Relaxed structures: Pmmn RuB2(001) on F-43m ZnS(110)

8 cells of RuB2(001) on 5 of ZnS(110), with [1-20] along [1-11]; the film is strained by +0.3% and −4.4% in the plane and +1.1% along its normal. The learned potential PET-MAD placed the film on the substrate, for up to three pairs of terminations. DFT then relaxed up to 6 Å on each side of the interface, with the rest of the substrate held and the rest of the film rigid, and the same atoms of each slab alone.

The interface (96 B, 48 Ru, 50 S and 50 Zn atoms), relaxed in r2SCAN+rVV10:
244
Lattice="-7.595 5.3705 0 -3.7975 -10.7409 0 0 0 43.2" pbc="T T F"
S -7.597 -6.62 6.599
S -3.799 -6.62 6.599
S -7.597 -1.25 6.599
S -3.799 -1.25 6.599
S -7.597 4.121 6.599
Zn -5.699 -7.673 7.165
Zn -9.497 -2.303 7.165
Zn -5.699 -2.303 7.165
Zn -1.902 -2.303 7.165
Zn -5.699 3.068 7.165
Zn -7.593 -5.374 8.54
Zn -3.796 -5.375 8.54
Zn -7.593 -0.004 8.54
Zn -3.796 -0.004 8.54
Zn -7.593 5.366 8.54
S -5.695 -9.398 8.641
S -9.493 -4.027 8.641
S -5.695 -4.027 8.641
S -1.898 -4.027 8.641
S -5.695 1.343 8.641
Zn -5.695 -8.045 10.547
S -7.594 -6.694 10.498
S -3.796 -6.694 10.498
Zn -9.493 -2.675 10.547
Zn -5.695 -2.675 10.547
Zn -1.898 -2.675 10.547
S -7.594 -1.324 10.498
S -3.796 -1.323 10.498
Zn -5.695 2.696 10.547
S -7.594 4.047 10.498
Zn -7.595 -5.37 12.418
Zn -3.797 -5.37 12.418
S -9.494 -4.028 12.418
S -5.696 -4.028 12.418
S -1.899 -4.028 12.418
Zn -7.595 0 12.418
Zn -3.797 0 12.418
Zn 0 0 12.418
S -5.696 1.343 12.418
S -1.899 1.343 12.418
Zn -5.696 -8.056 14.317
S -7.595 -6.713 14.317
S -3.797 -6.713 14.317
Zn -9.494 -2.685 14.317
Zn -5.696 -2.685 14.317
Zn -1.899 -2.685 14.317
S -7.595 -1.343 14.317
S -3.797 -1.343 14.317
Zn -5.696 2.685 14.317
S -7.595 4.028 14.317
Zn -7.595 -5.37 16.215
Zn -3.797 -5.37 16.215
S -9.494 -4.028 16.215
S -5.696 -4.028 16.215
S -1.899 -4.028 16.215
Zn -7.595 0 16.215
Zn -3.797 0 16.215
Zn 0 0 16.215
S -5.696 1.343 16.215
S -1.899 1.343 16.215
Zn -5.696 -8.056 18.114
S -7.595 -6.713 18.114
S -3.797 -6.713 18.114
Zn -9.494 -2.685 18.114
Zn -5.696 -2.685 18.114
Zn -1.899 -2.685 18.114
S -7.595 -1.343 18.114
S -3.797 -1.343 18.114
Zn -5.696 2.685 18.114
S -7.595 4.028 18.114
S -1.928 -4.114 19.941
Zn -3.796 -10.709 19.959
S -5.698 -9.381 20.047
Zn -3.89 -5.36 20.012
S -9.49 -4.022 20.015
S -5.753 -3.995 20.013
S -5.673 1.264 19.963
Zn -7.606 -5.41 20.052
Zn -7.593 -0.05 20.062
Zn -3.756 -0.04 20.058
Zn -1.967 -2.745 21.75
S -7.54 3.802 21.675
Zn -9.569 -2.573 21.828
S -3.881 -6.65 21.937
Zn -5.733 -2.584 21.883
Zn -5.604 2.518 21.892
Zn -5.703 -8.076 22.011
S -7.644 -6.729 22.006
S -3.769 -1.365 21.986
S -7.657 -1.287 22.034
Zn -7.541 5.316 23.256
S -5.719 -4.072 23.626
Zn -7.832 -5.087 23.716
S -5.582 1.064 23.73
S -9.802 -3.785 23.778
S -1.775 -3.748 23.831
S -1.821 1.117 23.796
Zn -4.062 -5.675 24.091
Zn -7.655 -0.001 24.133
Zn -3.514 -0.387 24.186
Ru -4.23 -10.417 25.819
Ru -3.203 -7.853 25.789
Ru -2.262 -5.077 25.796
Ru -6.614 -3.76 25.839
Ru -1.351 -2.486 25.818
Ru -5.642 -1.038 25.844
Ru -7.54 -6.458 25.892
Ru -4.711 1.601 25.857
B -4.135 -6.034 26.5
B -5.088 -8.66 26.612
B -5.75 -5.545 26.626
B -8.398 -4.685 26.644
B -3.198 -3.333 26.597
B -4.782 -2.846 26.577
B -7.447 -2.007 26.605
B -9.052 -1.53 26.574
B -2.173 -0.666 26.59
B -3.807 -0.175 26.573
B -6.48 0.722 26.642
B -8.068 1.164 26.644
B -5.536 3.401 26.613
B -7.174 3.88 26.581
B -6.701 -8.205 26.663
B -10.007 -4.221 26.68
B -4.104 -7.519 27.712
B -3.168 -4.87 27.713
B -5.737 -4.004 27.729
B -10.004 -2.676 27.742
B -2.217 -2.182 27.725
B -4.771 -1.339 27.737
B -6.503 -0.835 27.75
B -9.043 -0.002 27.736
B -1.267 0.532 27.745
B -6.669 -6.709 27.787
B -8.388 -6.194 27.773
B -10.957 -5.367 27.755
B -7.452 -3.519 27.777
B -3.81 1.361 27.768
B -5.518 1.861 27.768
B -8.095 2.71 27.755
Ru -4.909 -5.774 28.636
Ru -3.011 -0.414 28.631
Ru -5.851 -8.464 28.675
Ru -9.197 -4.441 28.683
Ru -3.973 -3.095 28.651
Ru -8.253 -1.75 28.663
Ru -7.286 0.934 28.672
Ru -6.352 3.615 28.652
Ru -3.259 -7.792 29.837
Ru -2.308 -5.114 29.83
Ru -6.586 -3.765 29.843
Ru -1.359 -2.424 29.838
Ru -5.633 -1.085 29.832
Ru -0.406 0.258 29.841
Ru -4.678 1.597 29.847
Ru -7.526 -6.453 29.851
B -5.021 -8.713 30.717
B -6.717 -8.221 30.716
B -4.071 -6.027 30.717
B -5.768 -5.536 30.716
B -8.343 -4.685 30.717
B -10.04 -4.193 30.716
B -3.122 -3.342 30.717
B -4.818 -2.851 30.716
B -7.394 -1.999 30.717
B -9.091 -1.508 30.716
B -2.172 -0.657 30.717
B -3.869 -0.166 30.716
B -6.445 0.686 30.717
B -8.141 1.177 30.716
B -5.495 3.371 30.717
B -7.192 3.862 30.716
B -4.107 -7.552 31.826
B -6.68 -6.699 31.827
B -8.38 -6.209 31.826
B -10.952 -5.356 31.827
B -3.158 -4.866 31.826
B -5.731 -4.014 31.827
B -7.43 -3.524 31.826
B -10.003 -2.671 31.827
B -2.209 -2.181 31.826
B -4.782 -1.328 31.827
B -6.481 -0.838 31.826
B -9.054 0.014 31.827
B -1.259 0.504 31.826
B -3.832 1.357 31.827
B -5.532 1.847 31.826
B -8.104 2.7 31.827
Ru -5.869 -8.468 32.702
Ru -4.92 -5.782 32.702
Ru -9.192 -4.44 32.702
Ru -3.971 -3.097 32.702
Ru -8.243 -1.755 32.702
Ru -3.021 -0.412 32.702
Ru -7.293 0.931 32.702
Ru -6.344 3.616 32.702
Ru -3.253 -7.793 33.876
Ru -7.526 -6.45 33.876
Ru -2.304 -5.107 33.876
Ru -6.576 -3.765 33.876
Ru -1.355 -2.422 33.876
Ru -5.627 -1.08 33.876
Ru -0.405 0.263 33.876
Ru -4.678 1.606 33.876
B -4.997 -8.722 34.78
B -6.735 -8.209 34.782
B -4.047 -6.037 34.78
B -5.785 -5.524 34.782
B -8.32 -4.694 34.78
B -10.058 -4.181 34.782
B -3.098 -3.352 34.78
B -4.836 -2.839 34.782
B -7.37 -2.009 34.78
B -9.108 -1.496 34.782
B -2.149 -0.667 34.78
B -3.887 -0.153 34.782
B -6.421 0.676 34.78
B -8.159 1.189 34.782
B -5.471 3.361 34.78
B -7.21 3.874 34.782
B -4.051 -7.564 35.925
B -6.731 -6.683 35.931
B -8.323 -6.222 35.925
B -11.003 -5.34 35.931
B -3.102 -4.879 35.925
B -5.781 -3.998 35.931
B -7.374 -3.536 35.925
B -10.054 -2.655 35.931
B -2.153 -2.194 35.925
B -4.832 -1.312 35.931
B -6.425 -0.851 35.925
B -9.104 0.03 35.931
B -1.203 0.491 35.925
B -3.883 1.373 35.931
B -5.475 1.834 35.925
B -8.155 2.716 35.931
Ru -5.862 -8.465 36.634
Ru -4.913 -5.779 36.634
Ru -9.185 -4.437 36.634
Ru -3.964 -3.094 36.634
Ru -8.236 -1.752 36.634
Ru -3.014 -0.409 36.634
Ru -7.287 0.934 36.634
Ru -6.337 3.619 36.634

The strained slab of Pmmn RuB2(001) alone (96 B and 48 Ru atoms), relaxed in r2SCAN+rVV10:
144
Lattice="-7.595 5.3705 0 -3.7975 -10.7409 0 0 0 24" pbc="T T F"
Ru -3.287 -7.841 6.609
Ru -7.559 -6.499 6.609
Ru -2.337 -5.156 6.609
Ru -6.609 -3.813 6.609
Ru -1.388 -2.471 6.609
Ru -5.66 -1.128 6.609
Ru -0.438 0.214 6.609
Ru -4.711 1.557 6.609
B -5.089 -8.752 7.333
B -6.706 -8.274 7.333
B -4.139 -6.067 7.333
B -5.757 -5.589 7.333
B -8.412 -4.724 7.334
B -10.029 -4.246 7.333
B -3.19 -3.381 7.334
B -4.807 -2.903 7.333
B -7.462 -2.039 7.334
B -9.079 -1.561 7.333
B -2.241 -0.696 7.334
B -3.858 -0.218 7.333
B -6.513 0.647 7.334
B -8.13 1.124 7.333
B -5.564 3.332 7.334
B -7.181 3.81 7.333
B -4.151 -7.588 8.485
B -6.695 -6.752 8.485
B -8.423 -6.245 8.485
B -10.967 -5.41 8.485
B -3.201 -4.903 8.485
B -5.745 -4.067 8.485
B -7.473 -3.56 8.485
B -10.018 -2.724 8.485
B -2.252 -2.218 8.485
B -4.796 -1.382 8.485
B -6.524 -0.875 8.485
B -9.068 -0.039 8.485
B -1.302 0.468 8.485
B -3.847 1.304 8.485
B -5.575 1.81 8.485
B -8.119 2.646 8.485
Ru -5.897 -8.512 9.378
Ru -4.948 -5.827 9.378
Ru -9.22 -4.485 9.378
Ru -3.999 -3.142 9.378
Ru -8.271 -1.799 9.378
Ru -3.049 -0.457 9.378
Ru -7.322 0.886 9.378
Ru -6.372 3.571 9.378
Ru -3.286 -7.841 10.569
Ru -7.559 -6.499 10.569
Ru -2.337 -5.156 10.569
Ru -6.609 -3.814 10.569
Ru -1.388 -2.471 10.569
Ru -5.66 -1.128 10.569
Ru -0.438 0.214 10.569
Ru -4.711 1.557 10.569
B -5.049 -8.758 11.446
B -6.746 -8.267 11.445
B -4.1 -6.073 11.446
B -5.796 -5.582 11.445
B -8.372 -4.73 11.446
B -10.069 -4.239 11.445
B -3.151 -3.388 11.446
B -4.847 -2.897 11.445
B -7.423 -2.045 11.446
B -9.119 -1.554 11.445
B -2.201 -0.703 11.446
B -3.898 -0.211 11.445
B -6.473 0.64 11.446
B -8.17 1.131 11.445
B -5.524 3.325 11.446
B -7.221 3.817 11.445
B -4.136 -7.597 12.555
B -6.709 -6.745 12.556
B -8.408 -6.255 12.555
B -10.981 -5.402 12.556
B -3.187 -4.912 12.555
B -5.76 -4.059 12.556
B -7.459 -3.569 12.555
B -10.032 -2.717 12.556
B -2.237 -2.227 12.555
B -4.81 -1.374 12.556
B -6.51 -0.884 12.555
B -9.082 -0.032 12.556
B -1.288 0.458 12.555
B -3.861 1.311 12.556
B -5.56 1.801 12.555
B -8.133 2.654 12.556
Ru -5.898 -8.513 13.431
Ru -4.949 -5.828 13.431
Ru -9.221 -4.485 13.431
Ru -3.999 -3.143 13.431
Ru -8.271 -1.8 13.431
Ru -3.05 -0.458 13.431
Ru -7.322 0.885 13.431
Ru -6.373 3.57 13.431
Ru -3.282 -7.838 14.605
Ru -7.554 -6.496 14.605
Ru -2.333 -5.153 14.605
Ru -6.605 -3.811 14.605
Ru -1.383 -2.468 14.605
Ru -5.656 -1.125 14.605
Ru -0.434 0.217 14.605
Ru -4.706 1.56 14.605
B -5.026 -8.768 15.509
B -6.763 -8.255 15.511
B -4.076 -6.083 15.509
B -5.814 -5.57 15.511
B -8.348 -4.74 15.509
B -10.086 -4.227 15.511
B -3.127 -3.398 15.509
B -4.865 -2.884 15.511
B -7.399 -2.055 15.509
B -9.137 -1.542 15.511
B -2.177 -0.712 15.509
B -3.915 -0.199 15.511
B -6.449 0.63 15.509
B -8.188 1.143 15.511
B -5.5 3.316 15.509
B -7.238 3.829 15.511
B -4.08 -7.61 16.653
B -6.76 -6.728 16.66
B -8.352 -6.267 16.653
B -11.032 -5.386 16.66
B -3.131 -4.925 16.653
B -5.81 -4.043 16.66
B -7.403 -3.582 16.653
B -10.082 -2.701 16.66
B -2.181 -2.24 16.653
B -4.861 -1.358 16.66
B -6.454 -0.897 16.653
B -9.133 -0.015 16.66
B -1.232 0.446 16.653
B -3.911 1.327 16.66
B -5.504 1.788 16.653
B -8.184 2.67 16.66
Ru -5.891 -8.511 17.363
Ru -4.942 -5.825 17.363
Ru -9.214 -4.483 17.363
Ru -3.993 -3.14 17.363
Ru -8.265 -1.797 17.363
Ru -3.043 -0.455 17.363
Ru -7.315 0.888 17.363
Ru -6.366 3.573 17.363
